Relaxed structures: P6/mmm YGa2(11-20) on Pnma PtSi(101)

2 cells of YGa2(11-20) on 2 of PtSi(101), with [1-100] along [010]; the film is strained by +0.0% and −0.7% in the plane and +0.3% along its normal. The learned potential PET-MAD placed the film on the substrate, for up to three pairs of terminations. DFT then relaxed up to 6 Å on each side of the interface, with the rest of the substrate held and the rest of the film rigid, and the same atoms of each slab alone.

The interface (24 Ga, 24 Pt, 24 Si and 12 Y atoms), relaxed in r2SCAN+rVV10:
84
Lattice="7.2123 0 0 0 8.1648 0 0 0 38.4" pbc="T T F"
Si 0.901 5.942 7.494
Si 4.507 5.942 7.494
Pt 0.9 0.203 7.625
Pt 4.506 0.203 7.625
Pt 2.698 4.354 7.589
Pt 6.305 4.354 7.589
Si 0.899 2.577 8.155
Si 4.505 2.577 8.155
Si 2.705 0.484 9.06
Si 6.311 0.484 9.06
Si 2.713 5.231 9.734
Si 6.319 5.231 9.734
Pt 2.697 2.79 9.988
Pt 6.304 2.79 9.988
Pt 0.911 6.804 10.017
Pt 4.517 6.804 10.017
Pt 2.71 0.395 11.511
Pt 6.316 0.395 11.511
Pt 0.896 4.449 11.572
Pt 4.502 4.449 11.572
Si 0.904 2.035 11.689
Si 4.51 2.035 11.689
Si 0.901 6.823 12.391
Si 4.508 6.823 12.391
Si 2.705 4.743 13.162
Si 6.311 4.743 13.162
Si 6.332 1.39 13.848
Si 2.707 1.39 13.86
Pt 4.524 3.036 14.019
Pt 6.315 7.147 13.991
Pt 2.702 7.155 14.001
Pt 0.921 3.025 14.081
Pt 2.723 4.761 15.543
Pt 4.53 0.629 15.57
Pt 0.886 0.665 15.613
Pt 6.332 4.772 15.56
Si 0.911 6.398 15.766
Si 4.518 6.396 15.805
Si 4.558 2.979 16.403
Si 0.915 3.028 16.583
Si 2.742 0.997 17.326
Si 6.295 0.96 17.348
Si 2.708 5.73 17.864
Si 6.306 5.812 17.889
Pt 2.872 3.357 17.981
Pt 6.215 3.356 18.031
Pt 0.947 7.394 17.987
Pt 4.43 7.394 18.082
Ga 2.614 7.975 19.958
Y 5.281 1.296 20.137
Ga 0.242 3.674 20.197
Y 4.671 5.078 20.203
Ga 0.337 6.473 20.241
Ga 2.472 2.606 20.277
Ga 3.7 7.077 22.237
Ga 6.164 7.329 22.198
Ga 3.768 3.148 22.336
Ga 6.196 3.071 22.32
Y 1.303 1.026 22.429
Y 1.433 5.069 22.541
Y 4.977 1.033 24.427
Ga 2.568 2.997 24.426
Ga 0.135 3.079 24.439
Y 4.948 5.125 24.438
Ga 0.105 7.102 24.381
Ga 2.567 7.22 24.406
Y 1.346 1.03 26.533
Ga 3.742 3.075 26.515
Ga 6.16 3.071 26.515
Y 1.346 5.112 26.533
Ga 3.742 7.157 26.515
Ga 6.16 7.153 26.515
Y 4.95 1.026 28.641
Ga 2.582 3.068 28.649
Y 4.95 5.109 28.641
Ga 2.582 7.151 28.649
Ga 0.105 3.067 28.651
Ga 0.105 7.149 28.651
Y 1.347 1.026 30.627
Y 1.347 5.109 30.627
Ga 3.685 3.075 30.915
Ga 6.215 3.069 30.917
Ga 3.685 7.157 30.915
Ga 6.215 7.151 30.917

The strained slab of P6/mmm YGa2(11-20) alone (24 Ga and 12 Y atoms), relaxed in r2SCAN+rVV10:
36
Lattice="7.2123 0 0 0 8.1648 0 0 0 24" pbc="T T F"
Ga 0.247 2.581 6.564
Ga 2.665 3.463 6.556
Ga 2.662 6.662 6.562
Ga 0.243 7.544 6.557
Y 4.936 0.983 6.847
Y 5.184 5.065 6.847
Ga 3.817 2.998 8.815
Ga 6.301 3.051 8.818
Ga 3.819 7.131 8.817
Ga 6.304 7.082 8.815
Y 1.507 0.982 8.964
Y 1.401 5.065 8.965
Y 5.044 0.985 10.97
Ga 0.235 2.996 10.972
Ga 2.675 3.054 10.971
Y 5.075 5.067 10.969
Ga 0.234 7.136 10.971
Ga 2.674 7.079 10.972
Y 1.455 0.987 13.085
Ga 3.851 3.031 13.067
Ga 6.269 3.028 13.067
Y 1.455 5.069 13.085
Ga 3.851 7.114 13.067
Ga 6.269 7.11 13.067
Y 5.059 0.983 15.193
Ga 0.214 3.024 15.203
Ga 2.691 3.025 15.201
Y 5.059 5.066 15.193
Ga 0.214 7.106 15.203
Ga 2.691 7.108 15.201
Y 1.456 0.983 17.179
Y 1.456 5.066 17.179
Ga 3.794 3.031 17.467
Ga 6.324 3.026 17.469
Ga 3.794 7.114 17.467
Ga 6.324 7.108 17.469
